Relaxed structures from a DFT study of an O vacancy in amorphous In-Ga oxide (In:Ga = 2:1)

They can include metastable forms and reference structures, such as a clean host or a free molecule. Learned potentials proposed many of the starting structures, and made any amorphous part.

A periodic cell (Ga24In48O107, charge +2), relaxed in r2SCAN:
179
Lattice="13.2038 0 0 0 13.2038 0 0 0 13.2038" pbc="T T T"
O 11.874 0.555 0.011
O 0.357 5.589 0.048
O 10.906 3.209 0.118
In 3.936 5.461 0.065
In 7.252 5.525 0.211
In 5.345 2.379 0.369
O 8.432 7.288 0.422
O 8.822 0.729 0.56
Ga 4.793 10.833 0.553
O 2.977 10.394 0.703
O 8.395 3.917 0.913
O 5.603 4.337 0.868
In 12.528 10.245 0.854
Ga 12.204 2.098 0.988
In 10.365 7.681 0.982
O 3.321 2.777 1.122
In 10.433 12.653 1.105
Ga 2.001 11.915 1.205
Ga 2.885 8.638 1.297
O 11.179 5.782 1.395
O 12.252 8.283 1.377
O 6.125 0.938 1.654
In 0.098 6.516 1.816
O 2.774 0.116 2.113
O 3.66 5.356 2.148
O 6.54 6.463 2.082
In 9.996 4.139 2.184
O 7.404 9.281 2.183
O 11.073 10.941 2.248
O 0.645 11.213 2.194
O 5.188 11.134 2.335
O 1.484 8.083 2.45
O 11.793 0.64 2.493
O 11.897 3.184 2.61
Ga 2.742 3.692 2.61
O 8.856 12.359 2.637
In 7.98 0.988 2.71
O 4.114 8.371 2.656
Ga 5.504 5.105 2.774
Ga 7.859 7.458 2.865
In 9.123 10.351 2.945
In 4.79 13.049 2.933
O 9.655 8.113 2.994
O 1.289 5.212 3.057
O 1.453 2.465 3.265
O 9.411 2.339 3.392
O 8.956 5.579 3.471
In 2.946 6.82 3.583
In 12.467 12.127 3.608
O 6.678 3.982 3.666
In 5.598 9.507 3.653
Ga 2.112 0.842 3.768
Ga 11.066 1.651 3.903
O 3.933 3.244 4.055
O 6.362 0.572 4.235
In 0.092 3.815 4.15
In 0.826 9.173 4.204
O 4.664 5.869 4.419
O 7.038 7.995 4.532
In 10.459 6.664 4.579
O 3.6 0.172 4.665
In 5.801 2.491 4.823
O 12.596 10.489 4.826
O 0.838 13.187 4.793
Ga 8.03 4.613 4.915
O 12.213 7.933 4.944
O 11.222 0.013 5.011
O 12.078 5.3 5.012
O 9.68 10.394 4.956
O 6.687 10.887 4.986
O 2.384 10.257 5.096
O 1.834 7.514 5.218
O 12.041 2.507 5.324
Ga 5.667 6.913 5.616
O 4.783 8.554 5.574
Ga 11.221 9.408 5.569
Ga 6.837 12.606 5.668
In 3.575 4.376 5.812
O 8.432 0.318 5.918
O 7.588 3.016 5.891
O 1.515 4.397 5.925
O 9.554 5.155 5.944
In 7.931 9.412 5.949
O 9.73 8.008 6.147
O 7.077 5.785 6.153
In 0.256 6.455 6.165
In 2.432 12.162 6.15
Ga 3.222 9.135 6.356
In 9.974 12.155 6.352
In 12.689 0.72 6.48
O 4.893 2.88 6.736
In 11.056 3.944 6.74
O 4.627 5.795 6.983
Ga 8.37 1.837 7.138
O 11.209 10.261 7.214
O 5.923 13.074 7.235
O 8.454 11.027 7.318
O 2.971 0.626 7.44
O 3.397 10.707 7.421
O 10.143 2.263 7.519
In 8.841 6.569 7.528
O 0.721 12.374 7.494
Ga 4.662 1.186 7.638
Ga 1.067 3.724 7.688
O 12.76 4.787 7.692
O 0.473 2.01 7.836
In 6.224 4.476 7.757
O 2.786 8.041 7.789
O 7.691 8.442 7.876
O 11.279 12.953 7.882
O 13.177 7.378 8.022
O 7.515 3.078 8.545
O 10.228 5.07 8.485
In 9.688 9.546 8.499
O 2.532 4.326 8.609
In 12.513 11.273 8.614
O 8.307 0.58 8.66
In 3.691 6.321 8.761
In 7.239 11.929 8.828
Ga 1.351 8.217 8.94
In 1.518 0.507 9.021
O 7.487 5.81 8.977
Ga 3.93 10.69 9.142
In 11.889 6.085 9.243
O 5.75 10.424 9.165
In 10.345 1.108 9.317
O 10.1 7.625 9.27
O 4.915 1.693 9.433
Ga 6.821 8.886 9.51
O 5.023 4.823 9.635
O 0.641 9.784 9.561
O 5.327 7.616 9.751
In 8.868 4.443 9.949
O 8.273 10.307 9.928
O 11.12 10.299 9.938
O 3.1 12.311 9.912
In 7.118 1.735 10.086
In 3.565 3.292 10.236
O 2.37 7.152 10.196
O 0.135 12.386 10.382
O 12.06 1.527 10.504
Ga 6.281 6.048 10.535
O 1.771 2.002 10.551
O 9.187 2.499 10.638
O 6.61 12.895 10.646
O 3.286 9.845 10.656
O 12.895 4.451 10.781
O 12.763 7.085 10.842
O 10.149 12.887 10.876
In 4.564 0.057 11.01
Ga 9.443 7.44 11.032
O 7.634 7.944 11.047
Ga 0.099 2.683 11.103
In 12.324 9.059 11.098
In 1.659 11.106 11.221
O 10.116 5.721 11.329
O 7.392 4.814 11.444
In 9.669 10.909 11.421
In 1.26 5.921 11.457
In 4.161 8.182 11.524
Ga 11.916 13.065 11.516
O 2.86 4.591 11.752
O 4.065 1.841 11.961
O 10.373 8.649 12.14
O 6.911 1.837 12.214
O 5.436 6.512 12.216
O 0.539 9.805 12.424
In 11.676 5.003 12.55
In 8.971 2.532 12.696
O 11.316 11.344 12.697
O 1.895 12.696 12.746
In 7.187 12.897 12.816
O 5.391 9.372 12.859
O 8.171 10.997 12.93
O 5.11 12.407 12.9
In 2.237 1.576 13.002
O 0.427 2.563 13.007
O 2.917 7.421 13.112
In 7.383 9.025 13.133

A periodic cell (Ga24In48O107, charge +2), relaxed in HSE06:
179
Lattice="13.2038 0 0 0 13.2038 0 0 0 13.2038" pbc="T T T"
O 11.849 0.56 0.002
O 10.907 3.201 0.088
In 3.945 5.492 0.067
In 7.263 5.532 0.215
In 5.343 2.391 0.372
O 8.416 7.318 0.426
O 8.803 0.705 0.525
Ga 4.811 10.856 0.579
O 2.997 10.412 0.738
In 12.505 10.231 0.844
O 8.421 3.932 0.884
O 5.601 4.352 0.857
Ga 12.198 2.096 0.964
In 10.356 7.649 0.99
O 3.318 2.758 1.135
In 10.432 12.655 1.105
Ga 1.994 11.923 1.199
Ga 2.898 8.66 1.33
O 11.182 5.763 1.373
O 12.232 8.277 1.381
O 6.082 1.012 1.72
In 0.104 6.521 1.785
O 2.763 0.105 2.133
O 3.661 5.348 2.147
O 6.571 6.446 2.094
O 0.608 11.243 2.141
In 10.006 4.11 2.178
O 7.407 9.335 2.168
O 11.052 10.93 2.23
O 5.178 11.158 2.368
O 11.796 0.601 2.492
O 1.481 8.085 2.455
O 11.9 3.152 2.582
Ga 2.753 3.675 2.62
O 8.846 12.351 2.61
In 7.957 0.958 2.689
O 4.105 8.389 2.705
Ga 5.503 5.109 2.782
Ga 7.809 7.551 2.831
In 9.133 10.357 2.944
O 1.265 5.192 3.018
O 9.622 8.076 2.99
In 4.776 13.071 2.956
O 9.418 2.275 3.33
O 1.476 2.463 3.316
O 9.042 5.472 3.509
In 2.929 6.802 3.567
In 12.464 12.098 3.601
O 6.675 4.01 3.686
In 5.574 9.541 3.695
Ga 2.091 0.816 3.782
Ga 11.058 1.607 3.89
O 3.963 3.258 4.054
In 0.073 3.799 4.127
O 6.354 0.575 4.261
In 0.822 9.112 4.258
O 4.646 5.886 4.416
O 7.015 8.026 4.519
In 10.443 6.644 4.597
O 3.573 0.136 4.674
In 5.832 2.507 4.822
O 12.577 10.435 4.771
O 0.822 13.158 4.801
Ga 8.047 4.621 4.93
O 12.07 5.266 5.013
O 12.178 7.9 4.973
O 9.666 10.389 4.95
O 6.669 10.891 5.024
O 11.226 13.186 5.01
O 1.796 7.438 5.188
O 2.344 10.222 5.175
O 12.019 2.487 5.303
Ga 5.655 6.912 5.612
O 4.794 8.563 5.613
Ga 11.2 9.392 5.567
Ga 6.834 12.615 5.687
In 3.583 4.37 5.801
O 8.434 0.309 5.946
O 7.624 3.01 5.871
O 1.532 4.379 5.929
O 9.551 5.186 6.005
In 7.927 9.417 5.954
O 7.063 5.791 6.149
O 9.703 8.017 6.143
In 0.243 6.409 6.155
In 2.432 12.153 6.174
Ga 3.26 9.164 6.416
In 9.975 12.152 6.354
In 12.688 0.712 6.471
O 4.908 2.88 6.725
In 11.047 3.939 6.741
O 4.617 5.781 6.985
Ga 8.373 1.843 7.144
O 11.21 10.264 7.205
O 8.461 11.029 7.317
O 5.934 13.089 7.255
O 2.989 0.61 7.457
O 10.14 2.274 7.535
In 8.844 6.585 7.55
O 3.437 10.731 7.452
O 0.725 12.372 7.505
Ga 4.67 1.199 7.649
Ga 1.073 3.712 7.68
O 12.752 4.755 7.684
O 0.493 1.993 7.808
In 6.221 4.496 7.764
O 2.774 8.036 7.79
O 7.692 8.455 7.879
O 11.284 12.953 7.873
O 13.185 7.342 7.995
O 7.493 3.083 8.533
O 10.233 5.069 8.514
In 9.694 9.556 8.492
O 2.511 4.331 8.635
In 12.516 11.274 8.613
O 8.309 0.594 8.675
In 3.689 6.328 8.759
In 7.254 11.938 8.825
Ga 1.331 8.192 8.939
In 1.528 0.508 9.012
O 7.487 5.812 8.977
In 11.893 6.079 9.216
O 5.769 10.439 9.192
Ga 3.952 10.712 9.177
In 10.345 1.11 9.315
O 10.091 7.635 9.254
O 4.907 1.719 9.443
Ga 6.833 8.897 9.511
O 0.642 9.774 9.545
O 5.014 4.84 9.632
O 5.335 7.631 9.767
O 8.301 10.334 9.911
O 11.139 10.285 9.931
O 3.118 12.321 9.94
In 8.868 4.46 9.963
In 7.111 1.754 10.077
In 3.555 3.307 10.239
O 2.373 7.14 10.191
O 0.14 12.384 10.382
O 12.057 1.523 10.497
O 1.77 2.006 10.528
Ga 6.267 6.053 10.534
O 9.166 2.514 10.64
O 6.595 12.916 10.623
O 3.287 9.854 10.673
O 12.893 4.439 10.785
O 12.801 7.095 10.763
O 10.162 12.879 10.852
In 4.564 0.083 11.029
Ga 9.459 7.454 11.023
O 7.66 7.99 11.047
Ga 0.1 2.671 11.093
In 12.339 9.045 11.085
In 1.654 11.11 11.216
O 10.121 5.737 11.334
O 7.398 4.854 11.444
In 1.254 5.885 11.41
In 9.699 10.907 11.402
In 4.175 8.204 11.541
Ga 11.914 13.066 11.51
O 2.874 4.605 11.764
O 4.057 1.853 11.972
O 10.407 8.631 12.138
O 6.899 1.837 12.207
O 5.439 6.529 12.216
O 0.518 9.827 12.41
In 11.667 4.996 12.542
In 8.965 2.522 12.695
O 11.305 11.354 12.702
O 1.924 12.705 12.742
In 7.215 12.882 12.738
O 5.403 9.398 12.876
O 8.18 10.994 12.873
O 5.157 12.416 12.906
In 2.242 1.578 13.009
O 0.432 2.541 12.992
O 2.964 7.454 13.144
In 7.393 9.047 13.095
O 0.333 5.647 13.2

A periodic cell (Ga24In48O107, charge +2), relaxed in r2SCAN:
179
Lattice="13.2038 0 0 0 13.2038 0 0 0 13.2038" pbc="T T T"
O 11.853 0.568 0.008
O 10.887 3.22 0.127
In 3.883 5.475 0.094
O 0.31 5.624 0.082
In 7.192 5.507 0.227
In 5.361 2.355 0.337
O 8.343 7.287 0.461
Ga 4.756 10.846 0.55
O 8.808 0.731 0.551
O 2.943 10.399 0.698
O 8.347 3.899 0.912
O 5.526 4.324 0.901
In 12.495 10.273 0.853
Ga 12.193 2.11 0.993
In 10.282 7.699 0.964
O 3.377 2.557 1.128
In 10.415 12.668 1.107
Ga 1.966 11.91 1.229
O 12.159 8.325 1.34
Ga 2.855 8.651 1.306
O 11.097 5.808 1.373
O 6.12 0.906 1.64
In 13.201 6.601 1.829
O 6.466 6.448 2.094
O 2.727 0.071 2.179
In 9.961 4.146 2.175
O 3.503 5.227 2.18
O 7.345 9.293 2.177
O 0.61 11.202 2.222
O 11.048 10.964 2.26
O 5.127 11.127 2.342
O 1.425 8.176 2.426
O 11.788 0.67 2.491
O 11.889 3.22 2.613
Ga 2.905 3.477 2.604
O 8.827 12.355 2.621
In 7.967 0.987 2.7
O 4.068 8.311 2.662
Ga 5.443 5.095 2.805
Ga 7.795 7.472 2.841
In 9.084 10.352 2.94
In 4.758 13.052 2.946
O 9.594 8.125 2.988
O 1.05 5.519 3.248
O 1.474 2.522 3.294
O 9.4 2.341 3.372
O 8.934 5.577 3.471
In 2.817 6.801 3.584
In 12.425 12.149 3.618
O 6.647 3.996 3.686
In 5.531 9.495 3.662
Ga 2.078 0.843 3.799
Ga 11.062 1.684 3.904
O 3.991 3.161 4.09
In 0.073 3.885 4.145
O 6.354 0.548 4.227
In 0.816 9.265 4.161
O 4.57 5.86 4.409
O 6.987 7.984 4.523
In 10.416 6.677 4.583
O 3.581 0.198 4.694
O 0.795 0.007 4.805
In 5.849 2.463 4.854
Ga 8.001 4.637 4.918
O 12.178 7.952 4.894
O 9.655 10.402 4.949
O 12.573 10.524 4.857
O 11.189 0.042 5.011
O 6.66 10.874 4.975
O 12.007 5.301 5.106
O 2.397 10.31 5.053
O 12.047 2.531 5.314
O 1.829 7.642 5.266
Ga 5.604 6.905 5.606
O 4.739 8.551 5.579
Ga 11.197 9.418 5.559
Ga 6.827 12.586 5.665
In 3.566 4.343 5.814
O 8.411 0.316 5.915
O 7.616 3.015 5.881
O 1.509 4.419 5.928
In 7.898 9.402 5.937
O 9.501 5.182 5.966
O 7.018 5.784 6.149
In 0.233 6.507 6.13
O 9.7 8.024 6.149
In 2.418 12.165 6.163
Ga 3.135 9.095 6.32
In 9.955 12.155 6.346
In 12.659 0.743 6.487
O 4.9 2.877 6.746
In 11.039 3.976 6.74
O 4.586 5.785 6.984
Ga 8.376 1.841 7.133
O 11.18 10.265 7.211
O 5.901 13.058 7.226
O 8.421 11.029 7.304
O 3.317 10.669 7.421
O 2.956 0.624 7.456
O 10.149 2.27 7.508
In 8.811 6.578 7.536
O 0.695 12.384 7.497
Ga 4.65 1.18 7.632
Ga 1.049 3.736 7.691
O 12.75 4.79 7.721
O 0.465 2.017 7.842
In 6.198 4.488 7.773
O 2.766 8.037 7.818
O 7.653 8.445 7.872
O 11.256 12.954 7.881
O 13.148 7.395 8.007
O 7.508 3.092 8.538
O 10.206 5.079 8.495
In 9.656 9.553 8.488
O 8.294 0.584 8.648
O 2.52 4.312 8.623
In 12.49 11.272 8.611
In 3.655 6.315 8.766
In 7.211 11.928 8.815
In 1.491 0.506 9.026
O 7.459 5.82 8.988
Ga 1.321 8.213 8.952
Ga 3.883 10.665 9.129
In 11.874 6.092 9.234
O 5.709 10.429 9.163
In 10.331 1.115 9.313
O 10.066 7.632 9.258
O 4.917 1.689 9.418
Ga 6.778 8.889 9.503
O 4.997 4.829 9.647
O 0.605 9.78 9.569
O 5.29 7.615 9.76
O 8.238 10.305 9.919
O 11.087 10.304 9.935
O 3.07 12.302 9.914
In 8.841 4.453 9.956
In 7.109 1.736 10.07
In 3.554 3.294 10.245
O 2.333 7.135 10.216
O 0.108 12.387 10.386
O 12.039 1.53 10.507
Ga 6.253 6.059 10.55
O 1.74 1.995 10.579
O 9.174 2.507 10.632
O 6.61 12.892 10.64
O 3.245 9.833 10.653
O 12.864 4.46 10.807
O 12.728 7.089 10.845
O 10.121 12.894 10.872
In 4.564 0.042 10.974
Ga 9.4 7.448 11.011
O 7.589 7.94 11.046
Ga 0.061 2.694 11.118
In 12.283 9.062 11.103
In 1.629 11.101 11.226
O 10.068 5.734 11.341
In 9.632 10.916 11.412
O 7.352 4.813 11.454
In 1.225 5.919 11.49
In 4.118 8.175 11.528
Ga 11.888 13.065 11.517
O 2.818 4.562 11.793
O 4.071 1.842 11.912
O 10.305 8.662 12.129
O 6.912 1.831 12.198
O 5.393 6.504 12.233
O 0.499 9.81 12.427
In 11.637 5.031 12.56
In 8.966 2.531 12.69
O 11.278 11.356 12.695
O 1.855 12.681 12.763
In 7.167 12.893 12.822
In 2.216 1.555 12.905
O 5.34 9.375 12.858
O 8.136 10.992 12.922
O 5.084 12.41 12.882
O 0.421 2.57 13.019
O 2.883 7.415 13.131
In 7.332 9.031 13.123

A periodic cell (Ga24In48O107, charge +2), relaxed in HSE06:
179
Lattice="13.2038 0 0 0 13.2038 0 0 0 13.2038" pbc="T T T"
O 0.28 5.686 0.03
O 10.885 3.209 0.102
In 3.89 5.494 0.096
In 7.203 5.517 0.228
In 5.358 2.364 0.342
O 8.331 7.319 0.442
O 8.789 0.708 0.516
Ga 4.774 10.863 0.579
O 2.962 10.415 0.736
In 12.474 10.262 0.844
O 8.373 3.918 0.882
O 5.529 4.337 0.892
Ga 12.187 2.104 0.974
In 10.27 7.668 0.971
O 3.37 2.553 1.122
In 10.413 12.67 1.103
Ga 1.964 11.926 1.219
O 11.096 5.79 1.349
Ga 2.865 8.67 1.342
O 12.131 8.323 1.358
O 6.079 0.978 1.707
In 13.198 6.609 1.799
O 6.502 6.435 2.105
O 2.725 0.067 2.198
In 9.972 4.114 2.169
O 3.51 5.214 2.181
O 7.353 9.35 2.155
O 11.027 10.959 2.241
O 0.575 11.244 2.162
O 1.419 8.178 2.438
O 5.117 11.146 2.379
O 11.788 0.637 2.486
O 11.895 3.191 2.586
Ga 2.924 3.457 2.611
O 8.816 12.347 2.59
In 7.945 0.956 2.681
O 4.054 8.325 2.712
Ga 5.449 5.101 2.811
Ga 7.738 7.572 2.812
In 9.096 10.358 2.935
O 9.556 8.086 2.985
In 4.748 13.07 2.973
O 1.023 5.5 3.203
O 9.407 2.277 3.313
O 1.498 2.521 3.334
O 9.029 5.464 3.515
In 2.793 6.775 3.571
In 12.426 12.124 3.606
O 6.647 4.024 3.706
In 5.494 9.527 3.712
Ga 2.061 0.82 3.812
Ga 11.055 1.643 3.892
O 4.021 3.16 4.089
In 0.056 3.87 4.123
In 0.806 9.197 4.218
O 6.348 0.551 4.255
O 4.553 5.866 4.406
O 6.956 8.021 4.51
In 10.403 6.656 4.604
O 3.553 0.16 4.707
O 12.547 10.472 4.795
O 0.779 13.188 4.81
In 5.883 2.479 4.852
Ga 8.021 4.643 4.937
O 12.143 7.92 4.929
O 9.636 10.399 4.94
O 11.195 0.012 5.007
O 6.633 10.877 5.019
O 12.006 5.271 5.108
O 2.346 10.273 5.131
O 1.799 7.571 5.249
O 12.028 2.512 5.293
Ga 5.587 6.9 5.604
O 4.737 8.551 5.614
Ga 11.171 9.404 5.556
Ga 6.823 12.595 5.688
In 3.578 4.333 5.803
O 8.413 0.309 5.943
O 7.654 3.009 5.862
O 1.53 4.401 5.929
In 7.892 9.411 5.941
O 9.499 5.214 6.029
O 7.003 5.789 6.142
In 0.222 6.467 6.128
O 9.673 8.035 6.142
In 2.421 12.154 6.19
In 9.957 12.154 6.348
Ga 3.158 9.112 6.378
In 12.663 0.734 6.476
O 4.917 2.876 6.734
In 11.033 3.973 6.745
O 4.576 5.77 6.987
Ga 8.38 1.846 7.143
O 11.178 10.273 7.199
O 5.912 13.072 7.25
O 8.428 11.034 7.302
O 3.358 10.683 7.45
O 2.974 0.607 7.475
O 10.146 2.283 7.526
O 0.701 12.38 7.506
Ga 4.658 1.191 7.645
In 8.816 6.598 7.561
Ga 1.057 3.725 7.682
O 12.745 4.758 7.717
O 0.489 1.999 7.814
In 6.196 4.507 7.778
O 2.744 8.025 7.823
O 7.652 8.459 7.872
O 11.263 12.958 7.87
O 13.15 7.361 7.986
O 7.487 3.096 8.527
O 10.213 5.077 8.525
In 9.662 9.566 8.481
O 2.501 4.316 8.647
In 12.494 11.274 8.608
O 8.296 0.599 8.664
In 3.654 6.32 8.765
In 7.226 11.937 8.815
In 1.501 0.507 9.02
O 7.46 5.822 8.986
Ga 1.296 8.184 8.963
In 11.879 6.083 9.214
O 10.053 7.644 9.241
O 5.728 10.443 9.19
Ga 3.904 10.682 9.162
In 10.331 1.117 9.31
O 4.91 1.713 9.428
Ga 6.788 8.899 9.502
O 4.99 4.842 9.644
O 0.608 9.774 9.554
O 5.295 7.628 9.776
O 8.266 10.332 9.902
O 11.106 10.292 9.925
O 3.09 12.31 9.939
In 8.841 4.468 9.967
In 7.101 1.754 10.063
In 3.547 3.307 10.248
O 2.342 7.124 10.216
O 0.116 12.387 10.384
O 12.035 1.529 10.498
Ga 6.239 6.065 10.548
O 1.739 1.998 10.565
O 9.152 2.522 10.636
O 6.595 12.914 10.618
O 3.248 9.841 10.672
O 12.861 4.452 10.812
O 12.779 7.109 10.756
O 10.138 12.886 10.846
In 4.564 0.064 10.995
Ga 9.414 7.462 11.002
O 7.611 7.984 11.04
Ga 0.06 2.686 11.108
In 12.297 9.053 11.09
In 1.626 11.104 11.22
O 10.08 5.751 11.336
In 1.22 5.888 11.45
In 9.663 10.915 11.393
O 7.361 4.854 11.453
In 4.129 8.193 11.548
Ga 11.888 13.068 11.509
O 2.828 4.575 11.803
O 4.067 1.854 11.918
O 10.344 8.644 12.124
O 6.898 1.833 12.193
O 5.392 6.514 12.232
O 0.48 9.83 12.414
In 11.625 5.018 12.554
In 8.956 2.522 12.689
O 11.269 11.365 12.697
In 7.194 12.88 12.746
O 1.893 12.692 12.753
In 2.219 1.564 12.896
O 5.352 9.396 12.876
O 8.146 10.991 12.865
O 5.133 12.413 12.891
O 0.421 2.552 13.005
In 7.342 9.056 13.084
O 11.834 0.57 13.202
O 2.929 7.441 13.167

A periodic cell (Ga24In48O107), relaxed in r2SCAN:
179
Lattice="13.2038 0 0 0 13.2038 0 0 0 13.2038" pbc="T T T"
In 4.05 5.497 0.049
In 2.35 1.462 0.19
O 10.957 3.255 0.154
O 0.084 5.706 0.18
In 7.437 9.02 0.205
In 7.625 5.312 0.303
In 5.438 2.422 0.418
O 9.786 5.813 0.539
O 8.833 0.653 0.569
Ga 4.776 10.795 0.606
O 2.957 10.336 0.69
O 5.733 4.402 0.798
In 9.98 7.875 0.84
In 12.455 10.118 0.892
Ga 12.238 2.067 0.984
O 8.346 3.489 1.121
O 11.988 8.147 1.144
In 10.415 12.597 1.134
Ga 1.933 11.803 1.222
Ga 2.823 8.593 1.302
O 3.535 2.64 1.473
O 6.177 0.88 1.62
O 6.774 6.522 1.888
In 13.168 6.6 1.997
O 2.638 0.095 2.087
O 3.756 5.331 2.128
In 10.052 4.224 2.184
O 0.623 11.054 2.248
O 11.041 10.892 2.286
O 1.399 8.106 2.441
O 7.278 9.333 2.406
O 5.061 11.157 2.402
O 11.806 0.535 2.491
O 11.922 3.034 2.594
In 8.025 1.11 2.686
Ga 5.641 5.218 2.701
O 4.063 8.389 2.658
O 8.864 12.422 2.738
Ga 2.805 3.749 2.806
O 11.567 5.633 2.854
In 4.776 13.115 2.913
O 9.615 8.181 2.989
In 9.065 10.384 2.998
Ga 7.899 7.418 3.086
O 1.416 5.253 3.19
O 1.437 2.533 3.334
O 9.452 2.39 3.488
O 8.789 5.66 3.48
O 6.647 3.943 3.622
In 3.028 6.782 3.609
In 12.428 12.074 3.628
In 5.526 9.533 3.746
Ga 2.046 0.881 3.776
Ga 11.109 1.642 3.879
In 13.168 3.962 4.112
O 6.336 0.65 4.245
In 0.882 9.261 4.179
O 4.89 6.05 4.254
O 3.835 3.396 4.366
In 10.598 6.54 4.499
O 3.577 0.245 4.616
O 7.04 8.003 4.654
O 0.839 13.137 4.786
In 5.712 2.553 4.87
Ga 8.021 4.566 4.892
O 12.354 7.93 4.873
O 12.604 10.487 4.882
O 11.227 0.007 5.023
O 9.698 10.405 4.993
O 6.671 10.927 5.037
O 2.46 10.291 5.082
O 1.983 7.633 5.227
O 12.069 2.502 5.3
O 12.162 5.284 5.455
Ga 11.237 9.327 5.557
Ga 5.695 6.91 5.655
O 4.784 8.562 5.655
Ga 6.83 12.662 5.653
O 9.588 5.028 5.802
O 8.437 0.32 5.948
O 7.515 3.013 5.938
O 9.809 7.946 6.019
In 7.959 9.45 5.956
O 1.392 4.489 6.086
In 0.424 6.554 6.148
O 7.107 5.755 6.18
In 2.462 12.144 6.155
In 3.412 4.207 6.254
In 12.713 0.692 6.447
Ga 3.165 9.064 6.388
In 9.992 12.154 6.357
In 11.084 3.912 6.778
O 4.93 2.821 6.877
O 4.629 5.782 6.962
Ga 8.357 1.822 7.16
O 11.252 10.212 7.202
O 5.958 13.062 7.274
In 8.861 6.553 7.407
O 8.493 11.036 7.362
O 3.043 0.539 7.466
O 3.34 10.643 7.461
O 0.751 12.327 7.491
O 10.121 2.241 7.554
Ga 4.703 1.142 7.744
O 0.599 1.9 7.729
Ga 0.995 3.674 7.812
In 6.252 4.463 7.777
O 2.698 7.976 7.849
O 7.723 8.431 7.82
O 11.312 12.932 7.885
O 13.2 7.2 8.033
O 12.614 4.395 8.182
O 10.135 5.099 8.345
O 2.659 4.204 8.47
In 9.715 9.595 8.499
O 7.506 3.033 8.593
In 12.553 11.229 8.599
O 8.321 0.549 8.706
In 3.784 6.376 8.799
O 7.494 5.782 8.946
In 7.231 11.916 8.855
In 1.54 0.472 9.02
O 10.165 7.655 9.085
Ga 1.274 8.048 9.099
O 5.749 10.41 9.128
Ga 3.924 10.667 9.163
In 10.394 1.088 9.326
In 11.851 6.013 9.272
O 4.908 1.671 9.541
Ga 6.835 8.866 9.454
O 0.649 9.724 9.581
O 5.053 4.828 9.688
O 5.334 7.657 9.695
In 8.878 4.386 9.852
O 8.256 10.259 9.95
O 11.127 10.35 9.939
O 3.099 12.291 9.95
In 7.139 1.679 10.13
In 3.563 3.315 10.306
O 2.437 7.045 10.287
O 1.793 2.064 10.423
O 0.146 12.354 10.392
O 12.125 1.528 10.542
Ga 6.408 6.121 10.566
O 9.236 2.485 10.653
O 12.963 7.161 10.687
O 3.308 9.84 10.704
O 6.561 12.859 10.685
Ga 9.458 7.425 10.792
O 10.298 5.744 10.948
O 7.649 7.752 10.873
O 10.168 12.869 10.88
O 12.96 4.439 11.015
In 4.514 0.076 11.09
In 12.311 9.064 11.104
Ga 0.19 2.661 11.202
In 1.652 11.072 11.25
O 7.552 4.876 11.487
In 4.2 8.19 11.542
In 9.64 10.889 11.453
Ga 11.932 13.05 11.518
In 1.245 5.944 11.674
O 2.828 4.546 11.89
O 10.339 8.617 11.923
O 4.013 1.837 12.116
O 5.42 6.561 12.136
O 6.94 1.823 12.226
In 11.502 5.087 12.526
O 0.521 9.781 12.464
In 9.099 2.401 12.712
O 11.307 11.3 12.733
O 1.843 12.643 12.793
O 5.454 9.364 12.924
In 7.134 12.884 12.877
O 8.167 11.056 12.988
O 5.043 12.387 12.958
O 0.551 2.423 13.1
O 2.885 7.379 13.121
O 11.745 0.593 13.187
